Relaxed structures from a DFT study of an O vacancy near the interface of Al2O3 on GaN(0001)

They can include metastable forms and reference structures, such as a clean host or a free molecule. Learned potentials proposed many of the starting structures, and made any amorphous part.

A periodic cell (Al52Ga75H4N75O78), relaxed in r2SCAN:
284
Lattice="11.4785 0 0 -0.4415 11.47 0 -0.3313 -0.3754 23.6772" pbc="T T T"
N 3.486 0.901 0.013
N 10.999 4.758 0.049
N 7.92 5.51 0.046
N 8.777 2.445 0.141
N 2.569 3.991 0.06
N 7.001 8.534 0.116
N 3.895 9.353 0.092
N 0.85 10.134 0.135
N 6.574 0.164 0.212
N 0.376 1.685 0.204
N 4.789 6.265 0.161
N 1.718 7.066 0.248
N 10.11 7.843 0.275
N 9.207 10.864 0.279
Ga 5.221 1.494 0.7
Ga 2.194 2.199 0.722
Ga 7.409 3.746 0.694
Ga 8.338 0.708 0.846
Ga 10.516 3.015 0.766
Ga 4.343 4.476 0.752
Ga 1.25 5.234 0.764
Ga 9.652 5.997 0.773
Ga 6.592 6.744 0.772
Ga 3.515 7.572 0.797
Ga 5.677 9.81 0.756
Ga 2.619 10.641 0.785
Ga 0.393 8.365 0.857
Ga 8.721 9.063 0.873
Ga 10.988 11.361 0.852
N 5.219 1.453 2.674
N 2.142 2.209 2.683
N 10.533 2.981 2.718
N 7.426 3.739 2.68
N 4.332 4.497 2.709
N 1.255 5.269 2.716
N 9.652 6.022 2.728
N 6.558 6.792 2.724
N 3.466 7.573 2.736
N 5.665 9.855 2.71
N 2.583 10.634 2.729
N 8.315 0.688 2.771
N 0.386 8.343 2.779
N 8.749 9.091 2.795
N 10.978 11.388 2.773
Ga 5.667 3.229 3.341
Ga 6.532 0.18 3.357
Ga 3.465 0.952 3.362
Ga 0.381 1.715 3.377
Ga 8.755 2.486 3.363
Ga 2.572 3.99 3.36
Ga 10.974 4.758 3.381
Ga 7.878 5.512 3.352
Ga 4.786 6.281 3.354
Ga 1.704 7.045 3.386
Ga 10.086 7.807 3.386
Ga 6.974 8.579 3.387
Ga 3.903 9.358 3.377
Ga 0.83 10.124 3.415
Ga 9.2 10.884 3.407
N 6.528 0.189 5.306
N 3.439 0.953 5.314
N 0.367 1.711 5.326
N 8.755 2.479 5.316
N 5.652 3.237 5.296
N 2.554 3.999 5.314
N 10.963 4.762 5.33
N 7.866 5.531 5.3
N 4.769 6.301 5.304
N 1.683 7.051 5.331
N 10.08 7.818 5.331
N 6.975 8.604 5.329
N 3.883 9.366 5.323
N 9.199 10.893 5.347
N 0.805 10.12 5.352
Ga 7.419 3.749 5.941
Ga 4.323 4.513 5.937
Ga 6.54 6.809 5.937
Ga -0.071 -0.068 5.993
Ga 8.296 0.694 5.958
Ga 5.203 1.459 5.959
Ga 2.122 2.224 5.989
Ga 10.521 2.979 5.977
Ga 1.242 5.274 5.991
Ga 9.629 6.033 5.959
Ga 3.445 7.578 5.959
Ga 0.365 8.33 5.983
Ga 8.756 9.1 5.963
Ga 5.646 9.882 5.965
Ga 2.565 10.644 5.986
N -0.066 -0.07 7.944
N 8.285 0.691 7.908
N 5.177 1.466 7.905
N 2.105 2.237 7.947
N 10.52 2.974 7.932
N 7.408 3.751 7.882
N 4.304 4.53 7.88
N 9.614 6.031 7.903
N 6.535 6.832 7.876
N 3.425 7.594 7.905
N 0.357 8.329 7.93
N 8.764 9.107 7.906
N 5.629 9.9 7.909
N 2.543 10.652 7.932
N 1.223 5.284 7.954
Ga 8.737 2.478 8.531
Ga 5.629 3.255 8.509
Ga 7.838 5.539 8.523
Ga 4.765 6.319 8.496
Ga 6.976 8.631 8.502
Ga 9.193 10.903 8.547
Ga 6.509 0.217 8.571
Ga 3.419 0.961 8.6
Ga 0.356 1.703 8.624
Ga 2.561 4.016 8.588
Ga 10.923 4.767 8.581
Ga 1.678 7.07 8.596
Ga 10.072 7.804 8.558
Ga 3.862 9.378 8.562
Ga 0.796 10.101 8.605
N 5.61 3.279 10.431
N 4.768 6.346 10.415
N 6.98 8.682 10.43
N 6.477 0.259 10.529
N 8.73 2.488 10.465
N 10.89 4.765 10.545
N 7.795 5.541 10.464
N 10.065 7.772 10.5
N 3.839 9.393 10.508
N 9.206 10.919 10.485
N 3.374 0.97 10.555
N 0.346 1.69 10.613
N 2.566 4.038 10.56
N 1.687 7.06 10.572
N 0.793 10.052 10.563
Ga 7.372 3.744 11.045
Ga 6.508 6.876 11.04
Ga 8.771 9.133 11.03
Ga 8.282 0.702 11.147
Ga 10.467 2.966 11.143
Ga 4.361 4.589 11.097
Ga 1.197 5.282 11.14
Ga 3.474 7.596 11.131
Ga 5.626 9.921 11.082
Ga -0.077 -0.133 11.218
Ga 5.131 1.547 11.185
Ga 9.528 6.022 11.191
Ga 0.327 8.265 11.245
Ga 2.523 10.652 11.213
Ga 2.108 2.273 11.254
H 8.386 0.706 12.683
O 6.582 7.372 12.804
O 4.768 1.966 12.94
O 7.268 3.365 12.869
O 4.712 4.784 12.941
O 3.838 7.446 12.932
O 9.068 9.013 12.857
O 5.322 9.907 12.906
O 0.925 5.24 12.969
O 8.957 6.057 12.987
O -0.263 10.892 13.021
O 1.775 2.599 13.09
O 10.346 3.04 13.07
O 0.174 8.004 13.144
O 2.553 10.912 13.106
Al 8.147 7.693 13.582
Al 5.549 3.326 13.735
Al 8.683 2.809 13.819
Al 5.281 8.271 13.83
Al 0.392 3.75 13.878
Al 10.621 9.393 13.891
Al 4.137 10.738 13.943
Al 3.924 6.02 14.022
Al 0.673 6.605 14.239
Al 1.557 -0.126 14.277
Al 2.733 2.53 14.6
Al 9.208 5.596 14.714
O 8.56 1.278 14.752
O 2.365 6.2 14.895
O 9.372 7.436 14.919
O 6.92 8.593 14.853
O 5.402 0.379 15.019
O 4.04 3.678 15.035
O 11.019 5.174 14.958
O 5.13 6.782 15.048
O 4.134 9.286 14.992
O 0.282 0.914 15.096
O 8.862 3.917 15.138
O 0.723 9.865 15.149
O 9.414 10.196 15.128
O 6.517 2.906 15.236
O 2.889 0.882 15.299
Al 10.058 0.461 15.352
O 1.26 3.213 15.441
Al 6.909 1.105 15.565
O 7.547 5.837 15.756
O 0.208 7.416 15.855
Al 7.941 9.591 15.923
Al 6.534 7.265 16.132
Al 7.394 4.125 16.268
Al 4.384 0.788 16.509
O 7.229 11.048 16.531
Al 0.496 1.98 16.603
Al 9.791 7.644 16.624
Al 0.807 8.938 16.615
Al 2.103 6.27 16.679
Al 3.934 9.002 16.685
Al 4.328 3.95 16.764
Al -0.066 5.116 16.797
O 10.262 1.261 16.9
O 8.069 8.213 17.041
O 2.417 8.072 17.067
O 6.06 1.339 17.203
O 10.606 9.072 17.324
O 3.79 2.351 17.354
O 5.928 4.443 17.402
O 9.891 6.049 17.442
O 5.306 8.005 17.359
O 3.87 10.651 17.442
O 3.322 5.223 17.512
O -0.258 3.473 17.567
O 8.475 3.713 17.715
Al 9.555 2.377 18.023
Al 7.112 0.306 18.052
O 1.248 1.522 18.27
O 1.401 9.886 18.55
Al 9.055 5.069 18.699
O 8.424 1.138 18.781
Al 10.387 9.484 18.989
Al 3.547 2.347 19.106
Al 5.077 7.652 19.08
Al 5.967 4.635 19.198
O 5.885 10.714 19.225
Al 1.544 0.037 19.268
Al 0.49 3.053 19.274
O 8.726 10.091 19.339
Al 4.053 10.604 19.321
O 2.265 3.605 19.388
Al 3.035 5.259 19.379
O 3.383 0.598 19.523
O 4.74 5.976 19.492
O 1.808 6.57 19.54
Al 1.853 8.414 19.472
O 3.711 8.764 19.466
O -0.614 11.089 19.501
O 10.445 2.177 19.578
O -0.203 8.079 19.618
Al 9.794 0.493 19.728
O 4.979 3.247 19.736
O 10.571 4.925 19.674
O 7.597 5.187 19.712
Al 7.147 9.659 19.842
Al 0.065 6.394 19.929
O 6.533 8.061 19.93
O 1.607 -0.128 21.244
O 0.606 3.477 21.248
O 3.119 5.078 21.317
O 1.843 8.722 21.322
O 3.937 10.603 21.287
O 6.752 1.982 21.411
O 9.322 0.59 21.46
O 3.508 2.261 21.526
Al 5.335 2.937 21.634
O 8.956 3.806 21.604
O 5.894 4.768 21.582
O -0.501 6.281 21.644
O 7.339 9.708 21.61
Al 7.678 5.131 21.699
O 8.166 6.926 21.676
O 4.834 7.636 21.715
O 10.221 9.279 21.719
Al 3.23 0.472 21.754
Al 2.287 3.594 21.845
Al 10.652 4.425 21.776
Al 8.368 2.092 21.941
Al 6.69 8.039 21.863
Al 3.575 8.954 21.878
Al 0.53 9.803 21.944
Al 4.536 5.88 21.974
Al 9.795 7.514 22.126
Al 8.85 10.429 22.141
H 6.281 -0.196 22.867
H 0.033 1.288 22.86
H 1.34 6.717 22.907
N 5.311 2.876 23.673

A periodic cell (Al52Ga75H4N75O78, charge +2), relaxed in HSE06:
284
Lattice="11.4785 0 0 -0.4415 11.47 0 -0.3313 -0.3754 23.6772" pbc="T T T"
N 3.457 0.923 0.014
N 7.89 5.53 0.028
N 8.747 2.469 0.128
N 2.541 4.024 0.08
N 10.103 7.891 0.131
N 6.987 8.558 0.119
N 6.554 0.183 0.225
N 0.352 1.712 0.229
N 10.971 4.763 0.187
N 4.763 6.287 0.172
N 3.892 9.374 0.155
N 0.859 10.163 0.175
N 1.699 7.078 0.274
N 9.197 10.916 0.293
Ga 5.197 1.516 0.701
Ga 2.172 2.222 0.74
Ga 7.381 3.769 0.694
Ga 10.474 3.007 0.827
Ga 4.327 4.49 0.763
Ga 1.244 5.257 0.833
Ga 9.619 6.074 0.756
Ga 6.572 6.769 0.775
Ga 3.489 7.586 0.834
Ga 0.353 8.378 0.835
Ga 8.735 9.084 0.83
Ga 5.683 9.831 0.797
Ga 2.613 10.671 0.828
Ga 8.312 0.734 0.861
Ga 10.979 11.383 0.879
N 5.2 1.463 2.674
N 2.122 2.218 2.697
N 7.408 3.75 2.677
N 4.314 4.505 2.715
N 9.626 6.051 2.716
N 6.538 6.801 2.723
N 5.656 9.863 2.734
N 8.294 0.701 2.78
N 10.503 2.981 2.758
N 1.239 5.276 2.761
N 3.447 7.58 2.761
N 0.359 8.348 2.765
N 8.739 9.1 2.765
N 2.572 10.643 2.758
N 10.962 11.397 2.791
Ga 5.651 3.237 3.344
Ga 6.514 0.191 3.368
Ga 3.449 0.963 3.375
Ga 0.363 1.719 3.398
Ga 8.725 2.492 3.388
Ga 2.558 3.993 3.381
Ga 10.941 4.774 3.383
Ga 7.859 5.523 3.351
Ga 4.771 6.287 3.363
Ga 1.678 7.061 3.399
Ga 10.065 7.824 3.393
Ga 6.973 8.585 3.386
Ga 3.893 9.363 3.395
Ga 0.81 10.123 3.417
Ga 9.178 10.887 3.404
N 6.513 0.184 5.315
N 3.425 0.946 5.324
N 0.347 1.702 5.343
N 8.73 2.474 5.337
N 5.639 3.231 5.298
N 2.538 3.99 5.333
N 10.935 4.76 5.336
N 7.847 5.525 5.303
N 4.755 6.294 5.313
N 1.661 7.05 5.342
N 10.058 7.818 5.339
N 6.964 8.598 5.331
N 3.871 9.359 5.336
N 9.176 10.885 5.348
N 0.785 10.11 5.354
Ga 4.313 4.505 5.934
Ga 6.526 6.806 5.938
Ga 11.384 -0.083 5.99
Ga 8.279 0.684 5.966
Ga 5.19 1.453 5.956
Ga 2.104 2.209 5.99
Ga 10.499 2.974 5.976
Ga 7.399 3.747 5.95
Ga 1.217 5.268 5.982
Ga 9.605 6.032 5.961
Ga 3.427 7.57 5.956
Ga 0.343 8.325 5.987
Ga 8.737 9.098 5.972
Ga 5.635 9.876 5.965
Ga 2.545 10.632 5.979
N -0.091 -0.103 7.944
N 8.272 0.671 7.922
N 5.167 1.448 7.904
N 10.5 2.954 7.937
N 7.389 3.739 7.901
N 4.3 4.508 7.88
N 9.589 6.02 7.912
N 6.52 6.82 7.885
N 3.406 7.57 7.905
N 0.336 8.308 7.94
N 8.743 9.094 7.922
N 5.616 9.887 7.914
N 2.52 10.622 7.926
N 2.086 2.197 7.952
N 1.2 5.259 7.954
Ga 8.718 2.456 8.528
Ga 5.615 3.228 8.511
Ga 2.551 3.985 8.536
Ga 7.816 5.529 8.531
Ga 4.75 6.301 8.479
Ga 6.957 8.619 8.51
Ga 3.849 9.357 8.539
Ga 6.495 0.203 8.572
Ga 3.417 0.919 8.572
Ga 0.325 1.663 8.604
Ga 10.892 4.747 8.562
Ga 1.659 7.047 8.575
Ga 10.048 7.793 8.557
Ga 0.774 10.08 8.603
Ga 9.176 10.884 8.568
N 4.747 6.316 10.405
N 6.955 8.669 10.448
N 6.457 0.254 10.539
N 3.386 0.897 10.533
N 8.714 2.46 10.469
N 5.595 3.238 10.453
N 2.567 3.975 10.505
N 10.85 4.739 10.546
N 7.769 5.528 10.492
N 10.041 7.761 10.511
N 3.828 9.36 10.482
N 9.19 10.892 10.521
N 0.31 1.621 10.604
N 1.668 7.006 10.572
N 0.775 10.007 10.574
Ga 7.364 3.716 11.033
Ga 1.187 5.199 11.028
Ga 6.473 6.869 11.041
Ga 8.745 9.113 11.05
Ga 2.097 2.187 11.111
Ga 10.45 2.921 11.113
Ga 4.346 4.557 11.054
Ga 3.458 7.576 11.083
Ga 5.595 9.922 11.077
Ga 8.261 0.68 11.167
Ga 5.098 1.517 11.189
Ga 9.499 6.026 11.181
Ga 0.309 8.221 11.229
Ga 2.511 10.586 11.202
Ga -0.534 11.255 11.281
H 8.339 0.685 12.712
O 6.493 7.387 12.818
O 7.294 3.34 12.865
O 4.753 4.782 12.905
O 1.015 4.954 12.886
O 3.82 7.492 12.901
O 9.018 8.979 12.892
O 5.252 10.003 12.894
O 4.652 1.985 13.008
O 1.872 2.347 12.955
O 8.944 6.166 13.026
O 10.412 2.948 13.082
O 0.164 7.804 13.136
O -0.282 10.655 13.098
O 2.505 10.768 13.097
Al 8.049 7.709 13.59
Al 5.599 3.336 13.737
Al 0.599 3.39 13.703
Al 5.214 8.392 13.788
Al 8.729 2.862 13.856
Al 4 6.049 13.91
Al 0.794 6.348 13.94
Al 10.522 9.167 14.012
Al 4.089 10.899 13.993
Al 3.023 2.293 14.332
Al 1.105 11 14.312
Al 9.296 5.727 14.698
O 8.675 1.33 14.784
O 2.392 6.191 14.768
O 6.904 8.625 14.826
O 5.565 0.45 15.008
O 4.138 3.601 14.989
O -0.388 5.436 14.969
O 9.541 7.603 15.016
O 4.199 9.407 15.003
O 8.944 4.06 15.109
O 5.039 6.825 15.084
O 0.478 0.692 15.183
O 3.137 0.668 15.172
O 6.651 2.975 15.211
O 9.404 10.224 15.21
Al 10.193 0.475 15.333
O 1.433 3.057 15.256
O 0.641 9.472 15.263
Al 7.025 1.185 15.586
O 7.577 5.982 15.698
Al 7.872 9.689 15.882
Al 6.453 7.327 16.102
Al 7.44 4.238 16.229
Al 4.511 0.838 16.495
Al 2.478 6.515 16.494
Al 0.708 2.005 16.569
O 7.221 11.118 16.553
Al 4.33 3.947 16.712
Al -0.229 5.275 16.738
Al 4.064 9.185 16.694
O 10.415 1.493 16.758
Al 9.442 7.673 16.788
O 0.757 6.736 16.893
Al 0.836 8.729 16.875
O 2.625 8.218 16.969
O 7.877 8.34 17.067
O 6.135 1.454 17.209
O 3.799 2.356 17.274
O 5.922 4.521 17.35
O 3.207 5.214 17.424
O 9.722 6.048 17.392
O 5.32 8.071 17.356
O 0.079 3.698 17.467
O 10.596 8.805 17.457
O 3.959 10.764 17.509
O 8.526 3.739 17.658
Al 9.557 2.375 17.939
Al 7.125 0.372 18.07
O 1.489 1.424 18.143
O 1.255 9.632 18.645
O 8.503 1.169 18.705
Al 9.017 5.057 18.723
Al 3.293 2.324 18.959
Al 5.129 7.704 19.072
Al 10.3 9.419 19.092
Al 1.545 -0.006 19.24
Al 5.888 4.646 19.183
Al 0.337 3.428 19.332
O 8.7 10.175 19.327
O 5.932 10.827 19.295
O 10.531 2.231 19.426
O 2.142 3.687 19.352
Al 3.009 5.274 19.385
O 4.678 6.043 19.39
Al 4.134 10.707 19.405
O -0.616 11.084 19.363
O 10.668 4.948 19.48
O 1.696 6.662 19.518
O 3.803 8.855 19.454
O 3.373 0.592 19.57
Al 2.098 8.416 19.595
Al 9.843 0.54 19.695
O 4.771 3.328 19.652
O 7.552 5.16 19.685
O 10.465 7.847 19.935
O 6.546 8.132 19.944
Al 7.159 9.729 19.894
Al -0.02 6.426 20.02
O 1.594 -0.12 21.204
O 6.742 2.135 21.319
O 0.556 3.573 21.288
O 3.075 5.142 21.292
O 3.941 10.637 21.332
O 9.325 0.68 21.41
O 1.863 8.743 21.357
O 3.45 2.311 21.549
O 5.834 4.818 21.517
Al 5.263 2.987 21.594
O 8.991 3.862 21.592
O 8.135 6.931 21.644
O 7.388 9.737 21.641
Al 7.645 5.155 21.705
O -0.499 6.177 21.705
O 4.815 7.67 21.706
O 10.274 9.47 21.735
Al 3.2 0.52 21.752
Al 8.338 2.157 21.933
Al 2.253 3.646 21.876
Al 9.816 7.583 21.892
Al 6.707 8.065 21.884
Al 10.651 4.425 22.018
Al 4.498 5.92 22.003
Al 3.605 9.007 21.987
Al 0.549 9.875 22.009
Al 8.873 10.531 22.162
H 6.26 -0.201 22.884
H -0.008 1.319 22.888
H 1.329 6.692 22.936
N 5.287 2.898 23.653

A periodic cell (Al52Ga75H4N75O78, charge +2), relaxed in HSE06:
284
Lattice="11.4785 0 0 -0.4415 11.47 0 -0.3313 -0.3754 23.6772" pbc="T T T"
N 3.457 0.911 0.01
N 8.766 2.455 0.146
N 2.555 4 0.054
N 10.99 4.758 0.128
N 7.909 5.516 0.051
N 6.987 8.547 0.123
N 3.89 9.365 0.132
N 6.558 0.172 0.223
N 0.358 1.692 0.224
N 4.775 6.279 0.19
N 0.836 10.14 0.164
N 1.702 7.071 0.273
N 10.093 7.85 0.289
N 9.192 10.884 0.28
Ga 5.201 1.499 0.7
Ga 2.174 2.21 0.734
Ga 7.391 3.752 0.703
Ga 10.498 3.005 0.812
Ga 4.329 4.479 0.76
Ga 1.255 5.239 0.806
Ga 9.63 6.01 0.807
Ga 6.583 6.757 0.788
Ga 3.498 7.582 0.831
Ga 5.671 9.82 0.789
Ga 2.603 10.652 0.809
Ga 8.319 0.717 0.858
Ga 0.375 8.368 0.882
Ga 8.707 9.081 0.882
Ga 10.97 11.368 0.874
N 5.2 1.453 2.672
N 2.123 2.209 2.692
N 10.512 2.976 2.748
N 7.408 3.738 2.683
N 4.316 4.494 2.713
N 1.243 5.266 2.744
N 6.544 6.792 2.734
N 5.652 9.854 2.731
N 2.567 10.633 2.744
N 8.297 0.69 2.779
N 9.632 6.023 2.751
N 3.449 7.572 2.759
N 0.367 8.339 2.797
N 8.732 9.094 2.801
N 10.959 11.385 2.788
Ga 5.65 3.226 3.344
Ga 6.515 0.181 3.366
Ga 3.449 0.951 3.368
Ga 0.364 1.709 3.393
Ga 8.731 2.484 3.382
Ga 2.56 3.983 3.377
Ga 10.956 4.757 3.398
Ga 7.857 5.508 3.368
Ga 4.772 6.278 3.362
Ga 1.686 7.045 3.406
Ga 10.066 7.81 3.404
Ga 6.961 8.577 3.402
Ga 3.889 9.357 3.392
Ga 0.811 10.12 3.426
Ga 9.179 10.884 3.419
N 6.511 0.18 5.313
N 3.423 0.94 5.319
N 0.346 1.697 5.339
N 8.731 2.47 5.332
N 5.637 3.227 5.298
N 2.537 3.985 5.329
N 10.94 4.752 5.346
N 7.844 5.519 5.315
N 4.753 6.29 5.313
N 1.662 7.041 5.348
N 10.057 7.811 5.348
N 6.958 8.593 5.343
N 3.867 9.355 5.335
N 0.784 10.107 5.36
N 9.176 10.883 5.357
Ga 4.311 4.501 5.934
Ga 6.522 6.8 5.945
Ga 11.385 -0.086 5.996
Ga 8.276 0.682 5.967
Ga 5.186 1.449 5.954
Ga 2.103 2.205 5.988
Ga 10.499 2.966 5.979
Ga 7.397 3.739 5.953
Ga 1.22 5.262 5.991
Ga 9.605 6.025 5.966
Ga 3.427 7.566 5.96
Ga 0.343 8.32 5.991
Ga 8.735 9.093 5.976
Ga 5.63 9.874 5.969
Ga 2.543 10.629 5.982
N -0.093 -0.101 7.948
N 8.267 0.671 7.921
N 5.161 1.45 7.901
N 2.082 2.199 7.95
N 10.495 2.953 7.938
N 7.384 3.737 7.902
N 4.294 4.509 7.88
N 9.587 6.019 7.914
N 6.515 6.819 7.89
N 3.405 7.571 7.909
N 0.334 8.309 7.944
N 8.741 9.094 7.923
N 5.611 9.888 7.916
N 2.516 10.623 7.928
N 1.198 5.259 7.96
Ga 8.712 2.456 8.53
Ga 5.608 3.23 8.512
Ga 2.548 3.985 8.542
Ga 7.814 5.528 8.532
Ga 4.746 6.299 8.486
Ga 6.954 8.619 8.507
Ga 3.844 9.36 8.543
Ga 6.489 0.206 8.57
Ga 3.411 0.921 8.572
Ga 0.322 1.666 8.606
Ga 10.888 4.747 8.564
Ga 1.656 7.048 8.579
Ga 10.046 7.793 8.558
Ga 0.772 10.081 8.609
Ga 9.172 10.885 8.566
N 4.743 6.318 10.413
N 6.954 8.672 10.443
N 6.448 0.261 10.533
N 3.377 0.904 10.531
N 8.702 2.464 10.47
N 5.584 3.247 10.452
N 2.559 3.981 10.512
N 10.843 4.741 10.545
N 7.765 5.53 10.491
N 10.038 7.763 10.51
N 3.822 9.368 10.487
N 9.187 10.899 10.516
N 0.302 1.632 10.601
N 1.664 7.011 10.576
N 0.772 10.014 10.581
Ga 7.353 3.721 11.033
Ga 1.177 5.206 11.031
Ga 6.473 6.873 11.04
Ga 8.744 9.12 11.044
Ga 2.089 2.192 11.114
Ga 10.437 2.926 11.111
Ga 4.335 4.562 11.068
Ga 3.454 7.583 11.084
Ga 5.596 9.927 11.063
Ga 8.253 0.682 11.165
Ga 5.089 1.525 11.188
Ga 9.495 6.028 11.182
Ga 0.304 8.227 11.231
Ga 2.506 10.598 11.212
Ga -0.539 11.271 11.277
H 8.324 0.676 12.708
O 6.509 7.388 12.814
O 7.267 3.355 12.864
O 4.711 4.783 12.929
O 0.981 4.971 12.888
O 3.825 7.512 12.9
O 9.027 8.998 12.885
O 5.279 10.005 12.883
O 4.634 1.995 12.995
O 1.844 2.349 12.957
O 8.949 6.17 13.027
O 10.383 2.959 13.081
O 0.159 7.827 13.14
O -0.28 10.714 13.096
O 2.518 10.812 13.111
Al 8.065 7.723 13.588
Al 5.569 3.337 13.745
Al 0.57 3.404 13.689
Al 5.235 8.39 13.783
Al 8.695 2.882 13.86
Al 3.981 6.076 13.916
Al 0.773 6.364 13.948
Al 10.531 9.219 14.001
Al 4.117 10.883 13.968
Al 2.978 2.309 14.349
Al 1.101 11.071 14.328
Al 9.282 5.738 14.705
O 8.627 1.339 14.764
O 2.375 6.199 14.767
O 6.9 8.627 14.818
O 5.5 0.489 15.005
O 4.12 3.558 15.023
O -0.407 5.472 14.994
O 9.509 7.62 15.006
O 4.23 9.415 14.99
O 8.925 4.073 15.114
O 5.04 6.836 15.079
O 0.431 0.734 15.212
O 3.052 0.713 15.229
O 6.637 2.991 15.209
O 1.4 3.09 15.241
O 0.627 9.525 15.225
O 9.382 10.26 15.19
Al 10.148 0.513 15.33
Al 6.982 1.199 15.577
O 7.568 5.996 15.723
Al 7.86 9.702 15.861
Al 6.439 7.341 16.117
Al 7.421 4.252 16.233
Al 4.46 0.859 16.511
Al 2.46 6.53 16.499
O 7.172 11.119 16.52
Al 0.633 2.08 16.554
O 10.334 1.577 16.736
Al 4.297 3.938 16.738
Al 4.061 9.186 16.677
Al -0.235 5.328 16.769
Al 9.422 7.699 16.773
Al 0.849 8.803 16.833
O 0.747 6.779 16.91
O 2.611 8.243 16.889
O 7.858 8.37 17.067
O 6.112 1.464 17.209
O 3.781 2.36 17.376
O 5.906 4.512 17.353
O 3.203 5.228 17.418
O 9.708 6.089 17.422
O 5.291 8.066 17.374
O 10.575 8.868 17.371
O 0.128 3.757 17.46
O 3.97 10.764 17.49
O 8.493 3.75 17.676
Al 7.056 0.325 18.048
Al 9.441 2.34 17.971
O 1.271 1.577 18.247
O 1.328 9.799 18.495
O 8.46 1.069 18.714
Al 9.047 5.05 18.745
Al 10.424 9.479 19.011
Al 3.514 2.362 19.134
Al 5.049 7.703 19.096
Al 1.55 0.057 19.208
Al 0.481 3.192 19.205
Al 5.944 4.665 19.174
O 5.907 10.746 19.264
O 10.436 2.266 19.434
O 2.268 3.656 19.4
Al 3.028 5.291 19.392
O 4.708 6.006 19.398
O 8.768 10.065 19.373
Al 4.078 10.64 19.382
O -0.609 11.136 19.375
O 3.35 0.586 19.513
O 10.662 4.997 19.506
O 1.794 6.591 19.53
O 3.674 8.812 19.463
Al 1.837 8.429 19.594
Al 9.832 0.534 19.717
O 4.961 3.283 19.721
O 7.583 5.176 19.71
O -0.171 8.122 19.742
O 6.511 8.092 19.937
Al 7.173 9.671 19.852
Al 0.073 6.422 20.006
O 1.579 -0.162 21.205
O 0.581 3.545 21.241
O 3.12 5.112 21.317
O 3.924 10.627 21.307
O 9.349 0.634 21.433
O 6.777 2.066 21.374
O 1.857 8.727 21.393
O 3.478 2.269 21.482
Al 5.333 2.973 21.629
O 8.989 3.843 21.596
O 5.873 4.814 21.572
O 7.342 9.729 21.615
Al 7.664 5.146 21.726
O 10.906 6.248 21.657
O 8.142 6.941 21.673
O 4.813 7.652 21.707
O 10.212 9.301 21.746
Al 3.184 0.481 21.763
Al 2.274 3.622 21.836
Al 10.662 4.421 21.924
Al 6.678 8.062 21.877
Al 3.584 8.983 21.942
Al 8.373 2.13 21.957
Al 4.52 5.903 22.023
Al 0.517 9.803 21.988
Al 9.76 7.532 22.149
Al 8.848 10.462 22.143
H 6.267 -0.207 22.881
H 0.001 1.294 22.884
H 1.34 6.72 22.935
N 5.294 2.883 23.658
